Relaxed surfaces of La3BiPt2Au3 (P-62m)

Miller indices refer to the conventional cell with roughly a = 8.2 Å, c = 3.8 Å. A slab's termination, or an adsorbate's site, needn't be the most stable one. Unless it was free, the lattice is the bulk crystal's, which may come from another functional.

A (11-21) slab (12 Au, 4 Bi, 12 La and 8 Pt atoms), relaxed in PBEsol with the first 18 atoms held:
36
Lattice="8.8441 0 0 -1.9243 8.6322 0 0 0 25.3136" pbc="T T F"
Pt 6.087 0.238 10.584
Pt -1.092 5.993 10.584
La 6.26 3.307 10.838
La 1.866 6.829 10.838
Au 3.528 1.234 11.377
Au 0.437 3.712 11.377
La 0.2 0.25 11.458
Au 5.193 6.478 11.761
Bi 3.33 4.154 11.966
Pt 7.752 2.316 13.348
Pt 0.573 8.07 13.348
La 5.455 0.274 13.602
La -0.919 5.384 13.602
Au 5.193 3.311 14.141
Au 2.102 5.789 14.141
La 1.866 2.327 14.221
Au 6.858 8.556 14.525
Bi 4.995 6.232 14.73
Pt 6.207 3.869 8.119
Pt 2.426 6.9 8.119
La 4.634 1.147 8.215
La 0.111 4.773 8.215
Au 7.744 1.521 8.682
Au 3.538 4.413 8.655
La 5.466 6.818 8.719
Au -0.2 7.89 8.682
Bi 1.731 2.16 9.15
Pt 4.128 1.664 16.088
Pt 0.726 4.391 16.088
La 7.222 2.337 16.276
La 0.71 7.558 16.276
Au 7.129 5.428 16.703
Au 3.747 8.139 16.703
La 3.456 4.312 16.868
Au 1.427 1.781 17.123
Bi 6.48 8.083 17.55

A (11-21) slab (24 Au, 8 Bi, 24 La and 16 Pt atoms), relaxed in PBEsol with the first 26 atoms held:
72
Lattice="8.8441 0 0 3.8487 17.2644 0 0 0 26.6956" pbc="T T F"
Pt 0.833 2.639 11.966
Pt 8.012 8.394 11.966
Pt 2.757 11.271 11.966
Pt 9.936 17.026 11.966
La 3.79 1.803 12.22
La 8.184 5.325 12.22
La 5.714 10.435 12.22
La 10.108 13.958 12.22
Au 2.361 4.92 12.759
Au 5.452 7.398 12.759
La 2.125 8.382 12.839
Au 4.286 13.552 12.759
Au 7.377 16.03 12.759
La 4.049 17.014 12.839
Au 7.118 2.154 13.143
Au 9.042 10.786 13.143
Bi 5.255 4.478 13.348
Bi 7.179 13.11 13.348
Pt 2.498 0.562 14.73
Pt 9.677 6.317 14.73
Pt 4.422 9.194 14.73
Pt 11.601 14.949 14.73
La 1.005 3.248 14.984
La 7.379 8.358 14.984
La 2.929 11.88 14.984
La 9.304 16.99 14.984
Bi 4.389 16.577 7.971
Pt 4.395 1.761 9.518
Pt 8.129 4.806 9.498
Pt 6.246 10.358 9.49
La 3.939 12.517 9.545
Pt 10.028 13.338 9.511
La 8.445 16.143 9.544
La 2.035 3.872 9.581
La 6.561 7.491 9.582
Au 11.447 15.797 9.946
Au 1.693 0.877 9.952
Au 5.472 4.27 10.006
La 7.398 1.808 10.053
Au 9.676 7.127 10.065
Au 3.637 9.386 10.058
La 9.307 10.449 10.101
Au 7.351 12.821 10.085
Bi 3.65 6.495 10.535
Bi 5.584 15.086 10.571
Au 4.05 2.832 15.5
Au 7.153 5.298 15.534
La 3.775 6.334 15.499
Au 5.967 11.422 15.545
Au 9.066 13.914 15.518
La 5.693 14.958 15.504
Au 8.786 0.085 16.022
Au 10.703 8.71 16.063
Bi 6.873 2.446 16.174
Bi 8.831 11.047 16.182
Pt 2.632 4.249 17.413
Pt 7.968 15.613 17.414
Pt 6.083 6.993 17.464
Pt 4.56 12.868 17.465
La 2.643 1.093 17.655
La 9.141 6.36 17.658
La 4.47 9.726 17.663
La 11.078 14.942 17.664
Au 7.477 9.266 18.013
Au 10.906 11.877 18.013
Au 5.676 0.478 18.098
Au 9.026 3.276 18.086
La 5.356 4.388 18.244
La 7.257 12.995 18.242
Au 3.339 6.872 18.372
Au 5.262 15.51 18.43
Bi 8.399 0.6 18.957

A (10-10) slab (6 Au, 2 Bi, 6 La and 4 Pt atoms), relaxed in PBEsol with the first 6 atoms held:
18
Lattice="3.8375 0 0 0 7.9681 0 0 0 27.4603" pbc="T T F"
La 0 5.61 11.905
Pt 1.919 0 12.42
Au 1.919 2.84 12.74
La 0 0.733 14.721
Bi 0 3.984 14.721
Au 1.919 6.271 14.721
Bi 0 7.897 7.517
La 0 4.623 8.137
Au 1.919 2.044 8.16
Au 1.919 6.87 9.68
Pt 1.919 3.997 10.172
La 0 1.493 10.641
Au 1.919 2.791 16.625
Pt 1.919 0.031 16.988
La 0 5.585 17.561
La 0 1.656 18.765
Pt 1.919 4.048 19.121
Au 1.919 6.873 19.602

A (30-32) slab (21 Au, 7 Bi, 21 La and 14 Pt atoms), relaxed in PBEsol:
63
Lattice="7.9681 0 0 0 17.9726 0 0 0 25.1411" pbc="T T F"
Bi 7.84 2.729 8.115
La 2.309 15.136 8.058
Au 1.015 0.02 8.387
La 3.18 2.355 8.388
Au 1.713 11.212 8.387
Au 1.313 5.157 8.474
La 2.42 8.03 8.533
Pt 4.011 5.481 8.589
Pt 3.819 17.435 8.643
La 6.343 7.013 9.198
Bi 4.02 12.666 9.221
Au 5.062 9.92 9.36
Pt 7.907 9.49 9.579
Au 5.671 3.505 9.716
La 7.238 12.566 9.653
Au 5.32 15.332 9.729
Pt 0.106 15.596 9.706
La 6.334 0.267 10.092
Au 1.076 2.158 10.847
Pt 4.013 7.829 10.958
Au 1.842 13.759 10.955
Bi 7.911 4.975 11.149
La 2.317 17.297 11.056
Pt 3.937 1.872 11.202
La 3.206 4.878 11.228
Au 1.179 7.633 11.244
La 2.39 10.495 11.345
Au 5.087 12.323 12.135
La 6.336 9.486 12.16
Pt 7.946 12.072 12.438
Au 5.643 6.145 12.571
Bi 4.174 15.132 12.571
La 7.377 15.132 12.571
Pt 7.946 0.219 12.703
La 6.336 2.804 12.981
Au 5.087 17.94 13.006
La 2.39 1.795 13.796
Au 1.179 4.658 13.897
La 3.206 7.413 13.913
Pt 3.937 10.419 13.939
Bi 7.911 7.316 13.992
La 2.317 12.966 14.085
Pt 4.013 4.462 14.183
Au 1.842 16.505 14.187
Au 1.076 10.133 14.294
La 6.334 12.024 15.049
Au 5.671 8.785 15.425
Pt 0.106 14.667 15.435
Au 5.32 14.932 15.412
La 7.238 17.698 15.489
Pt 7.907 2.801 15.562
Au 5.062 2.371 15.781
La 6.343 5.278 15.943
Bi 4.02 17.598 15.92
Pt 3.819 12.828 16.498
La 2.42 4.261 16.608
Pt 4.011 6.809 16.552
Au 1.313 7.134 16.668
Au 1.713 1.079 16.754
La 3.18 9.936 16.753
Au 1.015 12.271 16.754
Bi 7.84 9.562 17.026
La 2.309 15.128 17.083

A (20-21) slab (12 Au, 4 Bi, 12 La and 8 Pt atoms), relaxed in PBEsol with the first 15 atoms held:
36
Lattice="7.9681 0 0 3.9841 10.3211 0 0 0 25.092" pbc="T T F"
La 6.342 0.971 11.197
Pt 3.984 8.672 11.241
Au 9.112 8.459 11.478
La 3.251 5.707 11.669
Bi 7.968 5.707 11.669
Au 1.144 2.956 11.859
La 2.358 0.123 12.14
Pt 3.984 2.743 12.096
Au 5.681 7.134 12.951
Pt 7.968 1.205 13.807
La 6.342 3.825 13.762
Au 5.128 0.991 14.044
Bi 7.968 8.561 14.234
La 11.219 8.561 14.234
Au 9.112 5.81 14.425
Au 5.884 1.17 8.242
La 10.449 8.461 8.758
Bi 7.939 3.086 8.883
Au 9.324 5.64 9.015
Pt 4.079 5.936 8.995
La 3.262 2.707 9.206
Au 1.02 0.255 9.349
La 6.333 7.592 9.586
Pt 7.859 10.111 9.589
Au 5.737 4.123 10.388
La 2.416 2.913 14.69
Pt 4.021 5.616 14.71
Au 5.71 10.107 15.543
Pt 7.908 4.08 16.263
La 6.359 6.675 16.331
Au 5.051 3.687 16.547
La 7.234 1.216 16.651
Bi 3.979 0.876 16.899
Pt 4.07 8.246 16.902
Au 9.322 8.637 16.922
La 2.453 5.785 17.12

A (30-31) slab (36 Au, 12 Bi, 36 La and 24 Pt atoms), relaxed in PBEsol:
108
Lattice="7.9681 0 0 0 26.8446 0 0 0 27.4776" pbc="T T F"
Bi 0.084 0.058 7.683
La 3.291 26.433 8.125
La 2.384 8.583 8.427
Au 5.122 10.474 8.38
La 6.516 22.19 8.457
Au 1.065 24.261 8.66
Pt 7.89 10.18 8.826
Au 5.805 1.295 8.995
Pt 3.979 6.181 9.143
Pt 3.955 23.873 9.078
Au 1.261 5.878 9.184
Pt 0.056 19.791 9.23
La 6.33 7.825 9.344
Au 1.914 15.038 9.305
Au 5.28 19.596 9.307
Bi 7.837 3.377 9.482
Bi 3.917 17.04 9.493
La 2.405 21.374 9.478
La 3.29 3.229 9.91
La 7.224 16.691 9.89
La 2.38 12.052 10.019
La 6.448 25.376 10.304
Au 1.109 0.655 10.375
Au 4.906 14.299 10.438
Pt 4.005 9.373 10.733
Pt 3.898 0.428 10.807
Pt 7.806 13.95 10.778
Au 5.748 4.831 10.886
Au 1.726 18.23 10.907
Pt 0.109 22.746 10.852
Au 1.241 9.366 11.116
La 6.336 11.395 11.087
Au 5.278 22.603 11.193
La 2.329 24.738 11.453
La 3.245 6.576 11.831
Bi 0.019 6.654 11.802
La 7.228 20.015 11.937
Bi 3.978 20.077 11.995
La 6.36 1.872 12.229
Au 1.059 3.824 12.313
La 2.282 15.29 12.283
Au 4.989 17.24 12.274
Pt 3.943 12.631 12.536
Au 5.672 8.235 12.687
Pt 0.003 26.134 12.75
Pt 3.949 3.681 12.761
Au 1.132 12.451 12.779
Pt 7.886 17.114 12.784
Au 1.669 21.627 12.934
Au 5.101 25.985 13
La 6.227 14.609 13.218
La 2.314 1.18 13.293
La 3.241 9.883 13.633
Bi 7.925 9.896 13.648
Bi 3.941 23.276 13.829
La 7.225 23.289 13.845
La 6.298 5.147 14.185
La 2.243 18.563 14.259
Au 1.117 7.187 14.477
Au 5.654 11.545 14.544
Pt 7.933 2.645 14.716
Pt 3.987 7.037 14.728
Pt 3.902 16.058 14.694
Au 5.116 20.72 14.698
Au 1.688 24.936 14.79
Pt 7.927 20.541 14.942
Au 5.043 2.503 15.165
La 2.376 4.455 15.249
Au 1.005 15.931 15.204
La 6.266 17.881 15.194
Bi 7.962 13.094 15.482
La 3.244 13.156 15.54
La 7.229 26.596 15.646
Bi 4.003 26.517 15.676
La 6.313 8.434 16.025
Au 1.293 10.569 16.285
La 2.352 21.777 16.391
Au 5.225 23.805 16.361
Au 1.764 1.496 16.591
Pt 4.093 10.425 16.626
Au 5.71 14.942 16.57
Pt 7.882 5.899 16.671
Pt 3.822 19.222 16.7
Pt 0.021 23.798 16.745
Au 0.922 18.872 17.04
Au 5.094 5.671 17.102
La 2.464 7.796 17.174
La 6.364 21.119 17.459
La 7.274 3.097 17.567
La 3.24 16.48 17.587
Bi 3.853 2.949 17.995
La 6.389 11.798 18
Bi 7.901 16.131 17.985
La 2.346 25.347 18.133
Pt 4.04 13.381 18.247
Au 1.296 13.576 18.17
Au 5.898 18.133 18.173
Pt 7.963 0.146 18.334
Au 5.245 0.449 18.294
Pt 7.939 9.299 18.399
Au 1.821 5.032 18.483
Pt 3.906 22.991 18.652
Au 5.049 8.911 18.818
La 2.532 10.982 19.021
Au 1.138 22.698 19.098
La 6.368 24.589 19.05
La 7.275 6.738 19.353
Bi 4.068 6.269 19.794

A (21-31) slab (15 Au, 5 Bi, 15 La and 10 Pt atoms), relaxed in PBEsol with the first 18 atoms held:
45
Lattice="8.8441 0 0 -0.2592 11.0603 0 0 0 26.5267" pbc="T T F"
Pt 7.752 6.839 11.217
La 1.866 7.712 11.254
La 7.12 9.855 11.341
La 6.26 4.301 12.134
Au 5.193 7.603 12.235
Au 0.437 4.829 12.555
Pt 6.087 1.267 12.655
Bi 3.33 5.404 13.014
Au 3.528 2.429 13.174
Pt 0.573 9.541 13.374
La 3.531 10.414 13.411
La 0.2 1.496 13.498
La 7.925 7.003 14.291
Au 6.858 10.305 14.392
Au 2.102 7.531 14.712
Pt 7.752 3.969 14.812
Bi 4.995 8.106 15.172
Au 5.193 5.131 15.332
La 2.551 9.676 8.102
Bi 8.828 0.228 8.47
Au 5.915 10.136 8.455
Pt 2.342 6.995 8.596
Au 8.578 8.293 8.935
La 0.112 5.037 9.243
La 5.46 7.102 9.221
Pt 6.193 4.19 9.345
Au 3.515 4.759 9.705
La 4.766 1.539 10.039
Au 7.755 2.028 10.489
Pt 4.106 9.606 10.524
Bi 1.794 2.707 10.781
Au 1.483 10.76 10.899
Pt 2.396 1.188 15.423
La 5.423 2.007 15.584
La 1.853 4.083 15.649
La 0.664 9.745 16.346
Au 8.54 1.789 16.53
Au 3.701 10.377 16.655
Pt 0.684 6.653 16.892
Au 7.056 7.732 17.315
Bi 6.451 10.56 17.436
La 7.259 4.695 17.603
Pt 4.159 4.166 17.675
La 3.515 6.823 17.678
Au 1.539 4.528 18.563
